Relaxed structures: HfIn on amorphous HfO2

The learned potential PET-MAD made the oxide and the electrode by melting and quenching. DFT then relaxed the atoms toward forces of 0.1 eV/Å.

A periodic stack of oxide and electrode (Hf67In25O84), relaxed in r2SCAN:
176
Lattice="10.5 0 0 0 10.5 0 0 0 26.0925" pbc="T T T"
O 6.665 1.156 0.04
O 3.237 4.039 0.057
O 9.357 0.384 0.23
Hf 2.536 2.084 0.31
O 1.324 6.072 0.537
Hf 6.259 3.071 0.645
O 8.224 3.623 0.572
Hf 5.618 7.199 0.585
Hf 5.113 0.023 0.652
O 3.954 8.815 0.898
O 3.806 6.392 1.026
O 1.089 8.667 0.992
O 6.617 9.015 1.089
O 9.45 5.678 1.266
O 4.436 1.964 1.383
O 9.174 8.444 1.425
O 1.852 0.698 1.658
Hf 10.156 3.808 1.729
Hf 10.342 10.199 1.826
O 7.009 6.434 1.881
O 1.733 3.282 2.006
Hf 3.299 4.742 2.127
Hf 0.159 7.072 2.118
O 5.264 4.256 2.175
O 10.04 1.847 2.422
O 6.866 2.403 2.614
O 5.121 10.481 2.685
Hf 7.559 8.356 2.899
O 8.462 10.317 2.897
Hf 3.642 9.071 3.122
O 0.527 5.22 3.219
O 2.016 7.675 3.187
O 5.239 7.947 3.348
Hf 6.876 4.767 3.399
Hf 1.694 1.717 3.483
Hf 5.107 1.881 3.548
O 8.749 3.85 3.639
Hf 8.422 1.601 3.778
O 9.243 7.469 3.75
O 0.635 10.296 3.811
O 3.361 2.994 3.858
O 3.453 5.563 3.888
O 3.273 0.502 4.191
O 6.962 6.352 4.542
O 5.681 3.816 4.723
O 0.502 2.533 4.828
O 7.173 8.893 4.849
O 6.547 1.118 4.869
Hf 0.044 4.424 5.024
Hf 2.343 6.88 5.074
O 3.498 8.629 5.181
O 9.047 0.738 5.514
Hf 5.505 7.609 5.526
Hf 3.868 4.2 5.598
O 0.621 7.78 5.666
Hf 0.103 9.719 5.673
O 1.822 4.965 5.768
Hf 8.549 7.162 5.793
O 4.149 6.237 6.125
Hf 3.569 0.122 6.228
O 9.282 5.377 6.19
Hf 7.4 10.332 6.304
O 3.763 2.18 6.412
O 8.982 8.999 6.653
O 5.336 9.557 6.663
O 1.615 10.39 6.766
O 6.882 7.231 6.899
In 5.731 4.459 8.353
Hf 3.868 2.234 8.514
In 8.783 3.804 8.499
In 1.004 2.883 8.642
Hf 5.006 9.585 8.71
In 6.813 1.604 8.833
Hf 1.873 10.469 8.854
In 2.818 7.749 9.727
In 5.729 6.757 9.947
In 7.598 9.237 9.873
Hf 9.454 1.196 10.247
In 2.541 4.824 10.25
In 10.435 8.605 10.174
In 3.78 0.208 11.006
Hf 7.114 3.923 11.14
In 10.125 4.318 11.271
Hf 1.527 2.031 11.628
In 8.325 6.674 11.678
Hf 6.579 1.012 11.831
In 4.295 3.13 11.88
Hf 5.588 8.685 12.275
Hf 1.451 9.654 12.528
In 2.9 6.976 12.581
Hf 8.851 9.477 12.585
Hf 9.141 1.986 13.018
In 5.534 5.733 12.97
Hf 1.709 4.285 13.622
Hf 0.158 7.062 13.662
Hf 3.921 0.548 13.918
Hf 6.374 3.053 14.175
Hf 0.946 1.412 14.63
In 9.184 4.495 14.663
Hf 7.671 7.239 14.722
Hf 6.703 10.208 14.665
Hf 4.718 7.949 15.027
In 2.002 9.056 15.378
Hf 9.613 9.356 15.438
In 3.339 2.903 15.707
Hf 8.593 1.678 16.011
In 5.086 5.237 15.964
In 2.22 6.048 16.039
In 5.829 1.888 16.937
In 0.454 3.516 16.953
Hf 9.84 6.628 17.05
In 4.524 9.915 17.095
Hf 7.606 4.523 17.285
Hf 1.904 0.769 17.439
Hf 7.242 8.735 17.354
In 9.79 10.458 18.223
In 2.227 8.195 18.27
O 10.014 7.01 19.06
O 6.999 4.692 19.215
O 2.485 1.264 19.297
O 7.23 8.305 19.423
Hf 8.064 6.446 19.678
Hf 0.914 2.474 19.943
O 5.166 10.311 20.073
O 1.457 4.387 20.167
O 9.638 2.362 20.637
Hf 0.796 6.313 20.583
O 4.36 3.143 20.718
Hf 3.848 1.067 20.762
Hf 6.037 4.291 21.014
O 9.36 5.779 21.126
Hf 6.603 9.425 21.078
O 8.683 10.138 21.142
O 6.652 6.188 21.279
O 2.74 6.259 21.405
O 2.031 2.171 21.668
O 2.744 9.862 21.719
O 7.51 3.375 21.87
Hf 2.783 4.171 21.875
O 0.734 7.887 21.949
Hf 8.534 1.495 22.016
O 6.583 0.799 22.055
O 5.043 8.255 22.145
Hf 2.993 7.978 22.472
O 4.756 4.917 22.609
O 7.741 8.322 22.575
Hf 9.74 9.064 22.629
O 0.778 4.853 22.677
O 4.204 1.184 22.814
Hf 9.139 4.657 22.788
O 0.114 0.378 23.03
Hf 6.383 7.027 23.224
O 9.456 2.808 23.428
Hf 2.465 0.415 23.484
O 7.477 5.363 23.74
O 2.749 3.723 23.837
O 8.157 0.634 24.027
Hf 5.88 1.065 23.994
O 2.585 9.015 24.23
O 2.427 6.469 24.272
O 9.538 8.745 24.526
Hf 4.492 4.731 24.611
O 9.773 5.403 24.63
O 5.606 2.999 24.701
O 4.897 6.846 24.676
Hf 10.002 1.485 24.786
Hf 1.246 4.911 24.758
O 5.973 9.698 24.765
O 1.415 1.069 25.064
O 3.868 0.84 25.264
O 7.328 7.417 25.317
Hf 7.98 9.469 25.53
Hf 8.128 5.587 25.821
O 0.432 3.197 25.909
O 6.073 5.079 26.003
Hf 2.478 7.694 25.985

A periodic stack of oxide and electrode (Hf67In25O84), relaxed in r2SCAN:
176
Lattice="10.5 0 0 0 10.5 0 0 0 26.5681" pbc="T T T"
O 5.644 3.835 0.098
Hf 1.227 4.428 0.063
O 1.249 9.426 0.091
Hf 1.516 0.902 0.381
O 7.117 5.813 0.493
O 3.611 7.762 0.499
O 9.78 7.759 0.523
O 7.851 9.604 0.543
O 9.85 0.713 0.646
Hf 5.012 5.946 0.564
Hf 7.785 7.676 0.994
Hf 4.089 3.024 1.108
Hf 8.267 4.175 1.066
Hf 1.596 7.767 1.179
O 5.718 1.022 1.316
O 3.024 0.135 1.698
O 2.204 3.597 1.727
Hf 4.666 9.439 1.734
O 10.222 4.242 1.751
O 5.889 7.654 1.964
O 7.91 2.397 2.138
O 4.506 4.874 2.143
O 1.078 1.305 2.42
Hf 9.536 1.229 2.62
O 1.386 6.365 2.696
O 0.589 8.92 2.755
O 7.646 5.02 2.88
O 8.476 7.539 2.891
O 4.516 2.472 3.033
O 3.12 8.496 2.953
Hf 6.351 1.434 3.248
O 8.055 0.131 3.395
Hf 1.053 4.134 3.436
O 5.215 10.204 3.528
Hf 1.915 10.297 3.484
O 9.861 2.836 3.938
Hf 10.323 7.319 3.857
Hf 4.605 4.226 4.115
Hf 6.856 7.006 4.09
O 2.745 4.958 4.364
O 10.189 5.34 4.415
O 5.052 6.185 4.358
Hf 3.076 7.033 4.369
O 10.373 0.358 4.516
O 6.508 3.249 4.479
Hf 8.408 4.291 4.581
O 3.049 0.374 5.133
O 6.679 8.694 5.109
O 1.545 2.828 5.221
O 1.361 7.558 5.222
O 9.357 8.229 5.335
Hf 8.379 9.903 5.311
O 6.644 0.787 5.406
O 7.639 5.874 5.494
Hf 4.939 9.868 5.628
O 3.932 8.233 5.663
Hf 10.252 1.905 5.865
O 4.411 3.237 5.92
O 8.455 2.924 6.149
Hf 2.883 1.948 6.516
Hf 6.276 2.481 6.452
O 9.195 0.393 6.877
O 4.741 0.98 7.102
In 0.394 7.729 7.177
O 1.107 1.244 7.261
In 7.729 6.265 7.992
In 5.628 8.273 8.332
Hf 10.361 0.158 8.65
In 6.643 3.777 9.01
Hf 5.094 1.238 9.197
In 3.309 3.506 9.523
Hf 9.723 7.785 9.647
In 7.612 10.053 9.644
In 1.125 5.56 9.876
Hf 4.024 6.482 10.198
In 2.226 0.621 10.488
In 0.002 2.615 10.48
Hf 8.743 4.945 10.691
Hf 4.659 9.332 10.858
In 7.074 7.353 11.157
Hf 7.612 2.019 11.319
Hf 1.833 8.3 11.592
Hf 5.622 4.362 11.807
Hf 9.797 10.008 11.98
Hf 4.434 1.667 12.279
Hf 2.415 4.241 12.445
In 9.898 6.869 12.699
In 6.764 10.078 12.806
Hf 4.871 7.093 12.989
In 1.329 1.501 13.342
Hf 9.563 3.601 13.282
In 3.621 9.674 13.797
Hf 7.409 5.543 14.065
In 6.599 2.603 14.176
In 2.241 6.617 14.31
Hf 0.721 9.124 14.5
Hf 8.983 0.742 14.69
Hf 4.445 4.646 14.745
Hf 8.027 8.424 14.81
Hf 3.636 1.849 15.428
Hf 1.421 3.876 15.36
Hf 5.947 10.463 15.628
In 9.948 6.276 15.686
Hf 4.771 7.388 16.036
In 8.843 3.386 16.346
In 0.969 1.132 16.518
In 3.269 9.752 16.808
In 6.702 5.422 17.147
In 9.929 9.047 17.193
In 5.897 2.453 17.283
Hf 1.85 7.128 17.393
In 7.047 8.492 17.646
Hf 3.764 4.749 17.732
In 0.387 4.704 18.087
O 2.123 7.645 19.346
O 3.818 5.28 19.739
O 1.859 0.463 19.833
O 4.569 2.198 19.976
O 9.435 8.829 20.254
Hf 1.099 9.187 20.293
Hf 1.921 5.859 20.362
O 1.751 3.534 20.636
O 5.187 7.782 20.645
Hf 2.833 1.849 20.81
Hf 5.511 5.808 20.769
O 6.605 3.933 20.872
O 8.258 1.541 20.973
Hf 6.216 1.877 21.178
O 6.465 10.284 21.2
O 9.953 4.882 21.389
Hf 9.346 7.038 21.495
O 0.815 7.361 21.474
Hf 8.596 10.145 21.504
O 7.443 6.158 21.567
O 2.702 9.303 21.783
Hf 4.796 9.298 21.757
O 0.134 10.084 22.104
O 4.404 1.054 22.249
Hf 8.13 4.185 22.226
O 2.383 5.328 22.291
Hf 0.94 3.861 22.548
O 8.137 8.424 22.551
O 4.981 5.94 22.65
O 2.058 2.127 22.828
O 6.941 2.565 22.998
O 9.659 3.05 23.314
O 9.208 6.195 23.36
O 5.487 8.618 23.498
Hf 1.434 9.359 23.496
Hf 6.919 6.99 23.588
O 7.161 4.942 23.93
O 4.301 3.612 24.044
Hf 3.607 1.647 24.102
Hf 3.348 5.536 24.056
O 2.677 7.536 24.137
O 1.443 4.591 24.446
O 3.122 10.154 24.445
O 0.012 8.344 24.462
Hf 6.2 3.385 24.707
O 8.394 0.287 24.828
O 0.503 0.427 24.82
O 5.516 1.393 24.874
Hf 9.578 2.004 24.979
O 5.14 6.606 25.13
Hf 4.175 8.478 25.089
Hf 9.819 6.534 25.211
O 7.976 7.542 25.314
Hf 9.687 9.552 25.926
O 7.818 2.569 25.974
O 9.497 4.725 25.998
O 0.594 2.596 26.13
Hf 6.779 0.569 26.177
O 3.135 1.933 26.166
O 3.329 4.93 26.294
O 1.128 6.423 26.343
O 5.362 9.548 26.339

A periodic stack of oxide and electrode (Hf67In25O84), relaxed in r2SCAN:
176
Lattice="10.5 0 0 0 10.5 0 0 0 26.4276" pbc="T T T"
Hf 8.216 4.397 0.135
Hf 8.563 9.041 0.103
Hf 5.56 6.56 0.357
O 1.804 10.486 0.591
O 9.953 7.661 0.651
O 6.867 8.321 0.841
O 4.293 0.208 0.947
O 1.649 5.033 0.923
O 4.715 3.102 1.13
O 6.847 0.626 1.163
O 1.946 7.789 1.217
O 4.411 8.183 1.255
O 7.089 5.6 1.365
O 10.336 1.957 1.546
O 2.291 2.642 1.499
O 9.648 4.869 1.512
O 9.421 9.841 1.803
O 4.198 5.739 1.919
O 7.889 3.135 1.967
Hf 5.827 9.548 2.208
Hf 8.531 1.203 2.297
Hf 0.643 3.766 2.283
Hf 2.79 0.722 2.402
Hf 0.134 8.279 2.557
Hf 3.397 7.323 2.807
Hf 4.217 3.893 2.966
Hf 8.092 4.97 3.122
O 1.437 9.93 3.185
O 9.225 6.852 3.265
O 4.092 9.886 3.371
O 2.133 4.417 3.545
O 7.219 10.31 3.54
O 1.516 7.049 3.619
O 5.529 7.938 3.576
O 3.72 2.061 3.7
O 5.997 4.505 3.693
O 9.796 3.9 3.993
O 9.322 1.18 4.102
O 9.971 8.963 4.55
O 1.356 1.6 4.794
O 3.732 6.787 4.822
O 7.668 5.83 5.025
Hf 1.985 5.667 5.2
Hf 4.641 8.831 5.22
Hf 1.053 10.128 5.222
O 3.893 4.347 5.263
Hf 9.18 7.164 5.285
Hf 8.106 10.445 5.361
Hf 10.091 2.519 5.541
Hf 5.627 5.61 5.478
O 2.748 9.261 5.649
Hf 3.072 2.534 5.669
O 7.902 1.964 5.983
O 0.285 6.359 5.973
O 6.111 9.966 6.102
O 1.337 3.793 6.194
O 4.806 1.874 6.265
O 9.952 0.441 6.404
O 8.207 8.565 6.392
O 5.59 7.432 6.504
O 6.16 4.403 6.893
Hf 6.39 2.483 7.15
Hf 6.619 8.724 7.715
In 2.34 0.66 8.185
Hf 1.244 3.642 8.323
Hf 9.931 0.923 8.448
In 2.758 6.403 8.967
In 10.342 6.425 9.283
In 6.76 0.672 9.489
In 4.01 2.483 9.529
In 6.375 4.469 9.594
In 8.849 8.775 9.756
Hf 9.207 3.591 10.066
Hf 1.22 9.173 10.083
Hf 4.189 9.675 10.089
In 5.567 7.082 10.159
Hf 1.12 1.847 10.797
In 8.901 0.917 11.468
Hf 0.951 4.941 11.521
Hf 3.954 4.535 11.608
Hf 8.387 6.276 11.798
In 2.81 7.425 11.954
Hf 6.808 9.168 11.953
In 4.983 1.239 12.237
In 6.916 3.501 12.284
In 2.422 10.292 12.585
Hf 9.991 8.85 12.71
Hf 5.483 6.512 13.217
In 2.215 2.811 13.335
Hf 9.713 3.358 13.268
Hf 7.485 0.793 14.084
Hf 2.772 5.518 14.288
In 10.381 6.308 14.343
In 0.163 0.725 14.371
Hf 4.923 9.41 14.408
Hf 7.712 8.015 14.542
Hf 4.964 3.382 14.557
In 7.606 5.056 14.603
Hf 1.943 8.557 14.917
Hf 3.033 1.059 15.676
Hf 0.987 3.474 16.003
In 8.658 2.502 16.191
In 4.767 7.06 16.165
In 5.722 1.188 16.589
In 8.476 9.903 16.578
In 6.3 4.697 17.195
In 9.165 5.305 17.165
In 0.681 0.505 17.333
In 2.261 6.059 17.28
Hf 3.635 3.498 17.515
Hf 0.062 7.926 17.469
Hf 2.885 9.043 17.594
O 10.324 7.719 19.482
O 3.35 3.273 19.583
O 2.974 9.404 19.713
O 0.962 1.06 20.035
O 4.824 0.57 20.082
Hf 0.87 9.401 20.13
Hf 2.94 1.366 20.233
O 6.752 8.603 20.349
O 8.402 5.652 20.374
O 9.805 3.361 20.54
O 4.867 6.733 20.625
O 6.01 3.765 20.69
Hf 4.777 9.085 20.744
O 9.541 10.125 20.72
O 7.806 1.76 20.947
Hf 3.733 5.002 20.852
O 1.857 5.565 20.955
Hf 10.491 6.368 21.025
Hf 6.853 6.714 21.129
Hf 8.024 3.859 21.308
Hf 9.971 1.643 21.435
Hf 5.829 1.857 21.372
O 0.983 8.099 21.823
Hf 8.028 9.479 21.82
O 2.22 0.139 21.995
O 3.793 2.109 21.993
O 8.799 7.584 21.951
O 6.027 10.296 22.156
O 3.923 8.644 22.516
O 1.022 2.537 22.722
O 4.269 4.815 22.739
O 7.098 5.282 22.686
O 9.994 5.506 22.827
O 8.789 0.403 23.031
O 8.975 3.027 23.004
O 6.645 7.893 22.987
O 6.419 2.608 23.197
Hf 2.004 9.065 23.27
Hf 2.61 1.54 23.623
Hf 8.399 6.562 23.853
Hf 5.395 9.266 23.926
Hf 0.189 3.933 24.013
Hf 5.595 4.318 24.076
O 1.086 0.151 24.324
Hf 8.045 1.694 24.354
O 3.563 10.213 24.527
O 8.731 8.267 24.723
O 6.357 0.346 24.895
O 4.168 2.58 24.901
O 1.693 5.049 24.85
O 1.864 7.944 25.031
O 1.632 2.547 25.239
O 6.957 5.7 25.212
O 9.592 5.534 25.319
O 4.835 7.988 25.337
O 9.555 2.884 25.428
O 6.896 3.01 25.687
O 4.495 5.133 25.702
O 9.05 0.421 25.793
Hf 0.409 1.144 26.125
Hf 2.964 3.836 26.244
Hf 0.875 6.472 26.17
Hf 3.116 9.039 26.323
Hf 5.506 1.625 26.394
